Relaxed structures: P3221 SiO2(10-10) on P42/mnm MgSb2O6(101)

2 cells of SiO2(10-10) on 1 of MgSb2O6(101), with [1-210] along [010]; the film is strained by −3.8% and −4.6% in the plane and +2.5% along its normal. The learned potential PET-MAD placed the film on the substrate, for up to three pairs of terminations. DFT then relaxed up to 6 Å on each side of the interface, with the rest of the substrate held and the rest of the film rigid, and the same atoms of each slab alone.

The interface (10 Mg, 120 O, 20 Sb and 30 Si atoms), relaxed in r2SCAN+rVV10:
180
Lattice="4.6503 0 0 0 10.3565 0 0 0 56" pbc="T T F"
O 4.095 0.192 6.842
O 1.18 3.692 7.015
Mg 0.129 2.051 7.26
O 3.796 7.852 8.215
O 3.298 2.669 8.426
Sb 4.558 9.648 8.418
Sb 2.152 4.391 8.47
O 1.409 6.168 8.493
O 1.102 0.926 8.586
O 3.735 5.082 9.48
Sb 0.005 6.855 9.699
O 0.95 8.641 9.803
O 3.324 10.294 9.768
Sb 2.369 1.656 9.872
O 1.41 3.399 9.984
O 3.73 2.294 11.127
O 3.261 7.42 11.051
Mg 4.631 4.126 11.197
Mg 2.32 9.244 11.194
O 1.411 0.73 11.332
O 0.916 5.941 11.251
O 3.204 4.743 12.468
O 3.759 9.914 12.487
Sb 0 1.343 12.576
Sb 2.325 6.522 12.576
O 0.921 3.089 12.73
O 1.404 8.267 12.73
O 3.246 2.005 13.815
O 3.729 7.184 13.815
Sb 2.325 3.751 13.969
Sb 0 8.929 13.969
O 0.888 0.357 14.066
O 1.437 5.535 14.066
O 3.729 4.35 15.239
O 3.246 9.528 15.239
Mg 2.325 1.002 15.35
Mg 0 6.18 15.35
O 1.404 2.832 15.461
O 0.921 8.011 15.461
O 3.762 1.647 16.634
O 3.213 6.825 16.634
Sb 0 3.431 16.731
Sb 2.325 8.61 16.731
O 1.404 -0.001 16.885
O 0.921 5.177 16.885
O 3.246 4.093 17.97
O 3.729 9.271 17.97
Sb 0 0.661 18.124
Sb 2.325 5.839 18.124
O 0.888 2.445 18.221
O 1.437 7.623 18.221
O 3.246 1.26 19.394
O 3.729 6.438 19.394
Mg 2.325 3.09 19.505
Mg 0 8.268 19.505
O 1.404 4.92 19.616
O 0.921 10.098 19.616
O 3.762 3.735 20.789
O 3.213 8.914 20.789
Sb 2.325 0.341 20.887
Sb 0 5.519 20.887
O 1.404 2.087 21.04
O 0.921 7.265 21.04
O 3.727 1 22.127
O 3.257 6.196 22.134
Sb 0 2.745 22.283
Sb 2.322 7.931 22.28
O 0.888 4.533 22.361
O 1.434 9.706 22.373
O 3.267 3.343 23.567
Mg 2.327 5.169 23.627
O 3.702 8.543 23.591
Mg 0.014 0.013 23.673
O 0.953 1.82 23.751
O 1.373 7.007 23.757
O 3.267 0.652 24.984
O 3.68 5.911 24.991
Sb 2.315 2.417 25.075
O 1.339 4.16 25.088
Sb 0.015 7.645 25.056
O 0.974 9.348 25.204
O 3.562 3.231 26.313
Sb 4.645 4.804 26.304
O 3.303 8.328 26.389
O 1.411 1.43 26.537
O 0.931 6.598 26.496
Sb 2.335 10.082 26.471
Mg 2.348 7.222 27.766
O 3.611 0.222 27.899
O 0.841 4.128 27.915
O 1.235 9.067 27.92
O 3.489 5.617 28.032
Si 4.603 9.654 28.748
Si 4.327 4.548 28.957
O 3.662 8.411 29.373
O 3.379 3.361 29.477
O 0.557 0.008 30.079
O 0.449 5.164 30.235
O 1.576 7.451 30.497
O 1.267 2.455 30.746
Si 3.008 8.122 30.844
Si 2.809 2.882 30.884
Si 0.465 1.14 31.221
Si 0.629 6.357 31.265
O 3.591 1.591 31.453
O 3.872 7.022 31.623
O 2.905 9.355 31.861
O 2.992 4.074 31.963
O 1.048 0.622 32.639
O 1.233 5.875 32.661
Si 2.118 4.635 33.181
Si 2.077 9.852 33.16
O 1.162 3.472 33.754
O 1.198 8.634 33.754
O 3.062 0.016 34.342
O 3.062 5.195 34.342
O 3.761 2.445 34.97
O 3.761 7.623 34.97
Si 0.631 2.92 35.161
Si 0.631 8.098 35.161
Si 2.957 1.147 35.487
Si 2.957 6.325 35.487
O 1.436 1.622 35.679
O 1.436 6.801 35.679
O 0.736 4.052 36.303
O 0.736 9.231 36.303
O 3.507 0.607 36.896
O 3.507 5.786 36.896
Si 4.457 4.622 37.486
Si 4.457 9.8 37.486
O 3.508 3.46 38.078
O 3.508 8.638 38.078
O 0.737 0.016 38.667
O 0.737 5.195 38.667
O 1.436 2.445 39.295
O 1.436 7.623 39.295
Si 2.956 2.92 39.486
Si 2.956 8.098 39.486
Si 0.632 1.147 39.813
Si 0.632 6.325 39.813
O 3.762 1.622 40.004
O 3.762 6.801 40.004
O 3.061 4.052 40.628
O 3.061 9.231 40.628
O 1.182 0.607 41.222
O 1.182 5.786 41.222
Si 2.131 4.622 41.812
Si 2.131 9.8 41.812
O 1.183 3.46 42.403
O 1.183 8.638 42.403
O 3.062 0.016 42.993
O 3.062 5.195 42.993
O 3.761 2.445 43.62
O 3.761 7.623 43.62
Si 0.631 2.92 43.812
Si 0.631 8.098 43.812
Si 2.947 1.123 44.143
Si 2.947 6.301 44.143
O 1.433 1.63 44.345
O 1.433 6.808 44.345
O 0.827 4.125 44.893
O 0.827 9.303 44.893
O 3.393 0.403 45.512
O 3.393 5.581 45.512
Si 0.014 4.793 46.126
Si 0.014 9.971 46.126
O 4.358 3.422 47.029
O 4.358 8.6 47.029
O 0.704 0.722 47.058
O 0.704 5.9 47.058
Si 0.638 2.12 47.845
Si 0.638 7.299 47.845
O 2.111 2.652 47.91
O 2.111 7.83 47.91
Si 3.314 3.503 48.583
Si 3.314 8.681 48.583
O 3.108 4.945 49.016
O 3.108 10.123 49.016
O 4.372 2.359 49.142
O 4.372 7.537 49.142

The strained slab of P3221 SiO2(10-10) alone (60 O and 30 Si atoms), relaxed in r2SCAN+rVV10:
90
Lattice="4.6503 0 0 0 10.3565 0 0 0 34.56" pbc="T T F"
O 1.232 3.27 6.628
O 1.22 8.549 6.579
Si 0.552 3.876 7.821
Si 0.535 9.106 7.793
O 3.739 3.53 8.42
O 3.74 8.72 8.405
O 1.062 5.152 8.69
O 1.054 10.348 8.703
O 1.548 7.631 9.448
O 1.534 2.464 9.477
Si 3.111 2.839 9.71
Si 3.116 8.018 9.694
Si 0.792 6.223 9.848
Si 0.78 1.049 9.868
O 3.876 1.448 10.032
O 3.889 6.63 10.01
O 3.203 3.832 10.978
O 3.197 9.007 10.967
O 1.337 0.524 11.282
O 1.341 5.702 11.269
Si 2.202 4.554 12.013
Si 2.205 9.728 12.012
O 1.178 3.465 12.62
O 1.181 8.639 12.62
O 3.063 0.021 13.208
O 3.063 5.199 13.208
O 3.761 2.45 13.836
O 3.761 7.628 13.836
Si 0.631 2.924 14.027
Si 0.631 8.102 14.027
Si 2.957 1.151 14.353
Si 2.957 6.33 14.353
O 1.437 1.627 14.545
O 1.437 6.805 14.545
O 0.737 4.057 15.169
O 0.737 9.235 15.169
O 3.508 0.612 15.762
O 3.508 5.79 15.762
Si 4.457 4.627 16.352
Si 4.457 9.805 16.352
O 3.508 3.465 16.944
O 3.508 8.643 16.944
O 0.738 0.021 17.534
O 0.738 5.199 17.534
O 1.436 2.45 18.161
O 1.436 7.628 18.161
Si 2.957 2.924 18.352
Si 2.957 8.102 18.352
Si 0.632 1.151 18.679
Si 0.632 6.33 18.679
O 3.762 1.627 18.87
O 3.762 6.805 18.87
O 3.062 4.057 19.494
O 3.062 9.235 19.494
O 1.183 0.612 20.088
O 1.183 5.79 20.088
Si 2.132 4.627 20.678
Si 2.132 9.805 20.678
O 1.183 3.465 21.27
O 1.183 8.643 21.27
O 3.063 0.021 21.859
O 3.063 5.199 21.859
O 3.761 2.45 22.486
O 3.761 7.628 22.486
Si 0.631 2.924 22.678
Si 0.631 8.102 22.678
Si 2.947 1.127 23.009
Si 2.947 6.306 23.009
O 1.433 1.635 23.211
O 1.433 6.813 23.211
O 0.827 4.13 23.759
O 0.827 9.308 23.759
O 3.393 0.407 24.378
O 3.393 5.585 24.378
Si 0.014 4.797 24.992
Si 0.014 9.975 24.992
O 0.705 0.727 25.924
O 4.359 3.427 25.895
O 0.705 5.905 25.924
O 4.359 8.605 25.895
Si 0.638 2.125 26.711
Si 0.638 7.303 26.711
O 2.112 2.657 26.776
O 2.112 7.835 26.776
Si 3.315 3.508 27.449
Si 3.315 8.686 27.449
O 3.108 4.95 27.882
O 3.108 10.128 27.882
O 4.372 2.363 28.008
O 4.372 7.542 28.008

The interface (10 Mg, 120 O, 20 Sb and 30 Si atoms), relaxed in r2SCAN+rVV10:
180
Lattice="4.6503 0 0 0 10.3565 0 0 0 57.6" pbc="T T F"
O 4.095 0.192 7.095
O 1.18 3.692 7.268
Mg 0.129 2.051 7.513
O 3.796 7.852 8.469
O 3.298 2.669 8.679
Sb 2.152 4.391 8.723
O 1.409 6.168 8.747
Sb 4.558 9.648 8.671
O 1.102 0.926 8.84
O 3.735 5.082 9.733
Sb 0.005 6.855 9.953
O 3.324 10.294 10.021
Sb 2.369 1.656 10.125
O 0.95 8.641 10.056
O 1.41 3.399 10.237
O 3.261 7.42 11.305
O 3.73 2.294 11.381
Mg 2.32 9.244 11.447
Mg 4.631 4.126 11.45
O 0.916 5.941 11.504
O 1.411 0.73 11.585
O 3.204 4.743 12.721
O 3.759 9.914 12.74
Sb 0 1.343 12.83
Sb 2.325 6.522 12.83
O 0.921 3.089 12.983
O 1.404 8.267 12.983
O 3.246 2.005 14.069
O 3.729 7.184 14.069
Sb 2.325 3.751 14.222
Sb 0 8.929 14.222
O 0.888 0.357 14.319
O 1.437 5.535 14.319
O 3.729 4.35 15.492
O 3.246 9.528 15.492
Mg 2.325 1.002 15.603
Mg 0 6.18 15.603
O 1.404 2.832 15.714
O 0.921 8.011 15.714
O 3.762 1.647 16.887
O 3.213 6.825 16.887
Sb 0 3.431 16.985
Sb 2.325 8.61 16.985
O 1.404 -0.001 17.138
O 0.921 5.177 17.138
O 3.246 4.093 18.224
O 3.729 9.271 18.224
Sb 0 0.661 18.377
Sb 2.325 5.839 18.377
O 0.888 2.445 18.475
O 1.437 7.623 18.475
O 3.246 1.26 19.648
O 3.729 6.438 19.648
Mg 2.325 3.09 19.759
Mg 0 8.268 19.759
O 1.404 4.92 19.869
O 0.921 10.098 19.869
O 3.762 3.735 21.042
O 3.213 8.914 21.042
Sb 2.325 0.341 21.14
Sb 0 5.519 21.14
O 1.404 2.087 21.293
O 0.921 7.265 21.293
O 3.719 1.008 22.391
O 3.265 6.189 22.411
Sb 0.001 2.749 22.541
Sb 2.324 7.93 22.525
O 0.894 4.536 22.619
O 1.43 9.702 22.621
O 3.275 3.365 23.842
O 3.726 8.533 23.792
Mg 2.328 5.168 23.932
Mg 0.013 0.027 23.953
O 0.964 1.826 23.989
O 1.373 6.981 24.001
O 3.272 0.675 25.284
Sb 2.315 2.423 25.328
Sb 0.033 7.66 25.27
O 1.303 4.156 25.382
O 1.036 9.336 25.412
O 3.55 5.945 25.478
O 3.373 8.453 26.518
O 3.573 3.189 26.61
Sb 0.021 4.721 26.736
O 0.878 6.561 26.72
O 1.353 1.461 26.751
Sb 2.303 10.111 26.786
Mg 2.611 6.906 27.31
O 1.235 9.022 28.071
O 1.144 4.096 28.152
O 3.458 0.276 28.279
O 3.607 5.544 28.284
O 3.06 2.748 29.319
O 3.083 7.77 29.269
Si 1.504 3.143 29.39
Si 3.795 1.317 29.458
O 0.707 1.74 29.533
Si 1.57 8.347 29.489
Si 3.921 6.412 29.638
O 0.781 6.942 29.744
O 1.356 4.041 30.75
O 1.448 9.284 30.764
O 3.411 0.676 30.909
O 3.378 5.768 30.981
Si 2.53 9.985 31.743
Si 2.429 4.697 31.755
O 3.458 3.631 32.38
O 3.515 8.862 32.364
O 1.657 0.276 32.929
O 1.618 5.441 32.935
O 0.952 2.69 33.597
O 0.957 7.868 33.594
Si 4.074 3.146 33.775
Si 4.079 8.329 33.771
Si 1.754 1.376 34.096
Si 1.754 6.555 34.096
O 3.274 1.852 34.288
O 3.274 7.03 34.288
O 3.974 4.282 34.912
O 3.974 9.46 34.912
O 1.203 0.837 35.505
O 1.203 6.015 35.505
Si 0.254 4.852 36.095
Si 0.254 10.03 36.095
O 1.203 3.69 36.687
O 1.203 8.868 36.687
O 3.974 0.246 37.276
O 3.974 5.424 37.276
O 3.275 2.675 37.904
O 3.275 7.853 37.904
Si 1.755 3.149 38.095
Si 1.755 8.327 38.095
Si 4.079 1.376 38.422
Si 4.079 6.555 38.422
O 0.949 1.852 38.613
O 0.949 7.03 38.613
O 1.649 4.282 39.237
O 1.649 9.46 39.237
O 3.529 0.837 39.831
O 3.529 6.015 39.831
Si 2.579 4.852 40.42
Si 2.579 10.03 40.42
O 3.528 3.69 41.012
O 3.528 8.868 41.012
O 1.649 0.246 41.602
O 1.649 5.424 41.602
O 0.95 2.675 42.229
O 0.95 7.853 42.229
Si 4.08 3.149 42.421
Si 4.08 8.327 42.421
Si 1.754 1.376 42.747
Si 1.754 6.555 42.747
O 3.274 1.852 42.939
O 3.274 7.03 42.939
O 3.974 4.282 43.563
O 3.974 9.46 43.563
O 1.206 0.84 44.158
O 1.206 6.019 44.158
Si 0.241 4.87 44.744
Si 0.241 10.048 44.744
O 1.175 3.696 45.352
O 1.175 8.875 45.352
O 3.955 0.298 45.91
O 3.955 5.477 45.91
O 3.267 2.731 46.646
O 3.267 7.909 46.646
Si 1.729 3.188 46.769
Si 1.729 8.367 46.769
Si 4.07 1.397 47.083
Si 4.07 6.576 47.083
O 0.939 1.881 47.295
O 0.939 7.06 47.295
O 1.604 4.37 47.867
O 1.604 9.548 47.867
O 3.534 0.809 48.488
O 3.534 5.987 48.488
Si 2.522 4.895 49.093
Si 2.522 10.073 49.093
O 2.487 4.354 50.495
O 2.487 9.533 50.495

The strained slab of P3221 SiO2(10-10) alone (60 O and 30 Si atoms), relaxed in r2SCAN+rVV10:
90
Lattice="4.6503 0 0 0 10.3565 0 0 0 35.84" pbc="T T F"
O 1.653 2.294 7.049
O 4.59 4.748 7.111
O 3.08 7.352 7.06
O 2.362 9.97 7.099
O 0.742 7.267 7.626
Si 2.67 1.198 7.724
Si 0.543 3.308 7.738
Si 4.126 6.255 7.717
Si 1.971 8.375 7.69
O 4.011 2.173 7.763
O 1.364 3.904 9.048
O 3.35 5.796 9.104
O 1.714 8.76 9.243
O 2.638 0.86 9.31
Si 2.441 4.724 9.963
Si 2.39 9.876 10.181
O 3.486 3.691 10.652
O 3.686 9.073 10.713
O 1.656 5.478 11.171
O 1.547 0.107 11.413
O 0.945 2.667 11.852
O 0.964 7.857 11.91
Si 4.071 3.155 12.052
Si 4.1 8.34 12.084
Si 1.756 1.374 12.396
Si 1.756 6.552 12.396
O 3.276 1.85 12.588
O 3.276 7.028 12.588
O 3.977 4.28 13.212
O 3.977 9.458 13.212
O 1.206 0.835 13.805
O 1.206 6.013 13.805
Si 0.256 4.849 14.395
Si 0.256 10.028 14.395
O 1.205 3.687 14.987
O 1.205 8.866 14.987
O 3.976 0.244 15.576
O 3.976 5.422 15.576
O 3.277 2.672 16.204
O 3.277 7.851 16.204
Si 1.757 3.147 16.395
Si 1.757 8.325 16.395
Si 4.081 1.374 16.721
Si 4.081 6.552 16.721
O 0.951 1.85 16.913
O 0.951 7.028 16.913
O 1.651 4.28 17.537
O 1.651 9.458 17.537
O 3.531 0.835 18.13
O 3.531 6.013 18.13
Si 2.581 4.849 18.72
Si 2.581 10.028 18.72
O 3.53 3.687 19.312
O 3.53 8.866 19.312
O 1.651 0.244 19.901
O 1.651 5.422 19.901
O 0.952 2.672 20.529
O 0.952 7.851 20.529
Si 4.082 3.147 20.72
Si 4.082 8.325 20.72
Si 1.756 1.374 21.047
Si 1.756 6.552 21.047
O 3.276 1.85 21.238
O 3.276 7.028 21.238
O 3.977 4.28 21.862
O 3.977 9.458 21.862
O 1.208 0.838 22.458
O 1.208 6.016 22.458
Si 0.243 4.867 23.044
Si 0.243 10.045 23.044
O 1.177 3.694 23.652
O 1.177 8.872 23.652
O 3.958 0.296 24.21
O 3.958 5.474 24.21
O 3.269 2.728 24.946
O 3.269 7.907 24.946
Si 1.731 3.186 25.069
Si 1.731 8.364 25.069
Si 4.072 1.395 25.383
Si 4.072 6.573 25.383
O 0.941 1.879 25.595
O 0.941 7.057 25.595
O 1.607 4.367 26.166
O 1.607 9.546 26.166
O 3.536 0.807 26.788
O 3.536 5.985 26.788
Si 2.524 4.893 27.393
Si 2.524 10.071 27.393
O 2.49 4.352 28.795
O 2.49 9.53 28.795
